Relaxed structures: F-43m BN(110) on P63mc MgTe(11-20)

6 cells of BN(110) on 1 of MgTe(11-20), with [001] along [0001]; the film is strained by +3.0% and +3.0% in the plane and −0.5% along its normal. The learned potential PET-MAD placed the film on the substrate, for up to three pairs of terminations. DFT then relaxed up to 6 Å on each side of the interface, with the rest of the substrate held and the rest of the film rigid, and the same atoms of each slab alone.

The interface (B66Mg16N66Te16), relaxed in r2SCAN+rVV10:
164
Lattice="7.4361 0 0 0 7.8884 0 0 0 44.8" pbc="T T F"
Te 4.574 1.471 7.15
Te 0.86 6.427 7.153
Mg 7.114 0.871 7.871
Mg 3.399 7.025 7.873
Mg 3.771 2.609 9.535
Mg 0.056 5.284 9.533
Te 0.951 2.617 9.607
Te 4.671 5.275 9.603
Mg 0.02 1.315 11.883
Te 4.665 1.315 11.883
Te 0.947 6.574 11.883
Mg 3.738 6.574 11.883
Te 0.947 2.63 14.16
Mg 3.738 2.63 14.16
Mg 0.02 5.259 14.16
Te 4.665 5.259 14.16
Mg 0.02 1.315 16.437
Te 4.665 1.315 16.437
Te 0.947 6.574 16.437
Mg 3.738 6.574 16.437
Mg 3.749 2.584 18.747
Te 0.964 2.685 18.666
Te 4.682 5.206 18.667
Mg 0.032 5.307 18.748
Mg 0.025 1.365 20.909
Mg 3.741 6.529 20.907
Te 4.718 1.194 20.986
Te 0.999 6.699 20.987
Te 1.092 2.944 22.877
Te 4.809 4.954 22.878
Mg 3.676 2.425 23.23
Mg 7.393 5.469 23.233
N 2.862 1.325 25.06
N 6.535 1.322 25.12
B 2.002 2.665 25.132
B 5.72 5.242 25.131
N 2.818 6.584 25.119
N 6.581 6.581 25.06
N 2.834 3.956 25.159
N 6.553 3.951 25.158
B 2.179 0.005 25.296
B 5.897 0.012 25.297
B 5.898 2.643 25.33
B 2.18 5.264 25.329
N 1.03 0.021 26.296
N 4.747 0.001 26.296
B 0.128 1.333 26.299
B 3.83 1.328 26.291
N 1.012 2.635 26.327
N 4.73 2.639 26.307
B 0.102 3.952 26.319
B 3.819 3.955 26.319
N 1.012 5.268 26.308
N 4.729 5.271 26.326
B 0.114 6.581 26.291
B 3.847 6.575 26.298
B 1.983 0.013 27.629
B 5.7 0.008 27.627
N 2.907 1.325 27.609
N 6.622 1.32 27.625
B 1.964 2.64 27.609
B 5.699 2.637 27.637
N 2.898 3.954 27.633
N 6.616 3.955 27.632
B 1.98 5.271 27.637
B 5.682 5.27 27.609
N 2.904 6.587 27.624
N 6.625 6.585 27.609
N 1.038 0.01 28.88
N 4.757 0.01 28.88
B 0.108 1.325 28.88
B 3.826 1.325 28.88
N 1.038 2.64 28.88
N 4.757 2.64 28.88
B 0.108 3.955 28.88
B 3.826 3.955 28.88
N 1.038 5.269 28.88
N 4.757 5.269 28.88
B 0.108 6.584 28.88
B 3.826 6.584 28.88
B 1.967 0.011 30.15
B 5.685 0.011 30.15
N 2.898 1.325 30.151
N 6.616 1.325 30.151
B 1.967 2.64 30.15
B 5.685 2.64 30.15
N 2.898 3.955 30.151
N 6.616 3.955 30.151
B 1.967 5.269 30.15
B 5.685 5.269 30.15
N 2.898 6.584 30.151
N 6.616 6.584 30.151
N 1.038 0.01 31.421
N 4.757 0.01 31.421
B 0.108 1.325 31.421
B 3.826 1.325 31.421
N 1.038 2.64 31.421
N 4.757 2.64 31.421
B 0.108 3.955 31.421
B 3.826 3.955 31.421
N 1.038 5.269 31.421
N 4.757 5.269 31.421
B 0.108 6.584 31.421
B 3.826 6.584 31.421
B 1.967 0.011 32.692
B 5.685 0.011 32.692
N 2.898 1.325 32.692
N 6.616 1.325 32.692
B 1.967 2.64 32.692
B 5.685 2.64 32.692
N 2.898 3.955 32.692
N 6.616 3.955 32.692
B 1.967 5.269 32.692
B 5.685 5.269 32.692
N 2.898 6.584 32.692
N 6.616 6.584 32.692
N 1.038 0.01 33.962
N 4.757 0.01 33.962
B 0.108 1.325 33.962
B 3.826 1.325 33.962
N 1.038 2.64 33.962
N 4.757 2.64 33.962
B 0.108 3.955 33.962
B 3.826 3.955 33.962
N 1.038 5.269 33.962
N 4.757 5.269 33.962
B 0.108 6.584 33.962
B 3.826 6.584 33.962
B 1.973 0.011 35.206
B 5.691 0.011 35.206
N 2.9 1.325 35.219
N 6.618 1.325 35.219
B 1.973 2.64 35.206
B 5.691 2.64 35.206
N 2.9 3.955 35.219
N 6.618 3.955 35.219
B 1.973 5.27 35.206
B 5.691 5.27 35.206
N 2.9 6.584 35.219
N 6.618 6.584 35.219
N 1.01 0.011 36.538
N 4.728 0.011 36.538
N 1.01 2.64 36.538
N 4.728 2.64 36.538
N 1.01 5.27 36.538
N 4.728 5.27 36.538
B 0.113 1.326 36.55
B 3.831 1.326 36.55
B 0.113 3.955 36.55
B 3.831 3.955 36.55
B 0.113 6.585 36.55
B 3.831 6.585 36.55
B 2.164 0.012 37.52
B 5.882 0.012 37.52
B 2.164 2.641 37.52
B 5.882 2.641 37.52
B 2.164 5.271 37.52
B 5.882 5.271 37.52
N 2.817 1.327 37.725
N 6.535 1.327 37.725
N 2.817 3.956 37.725
N 6.535 3.956 37.725
N 2.817 6.586 37.725
N 6.535 6.586 37.725
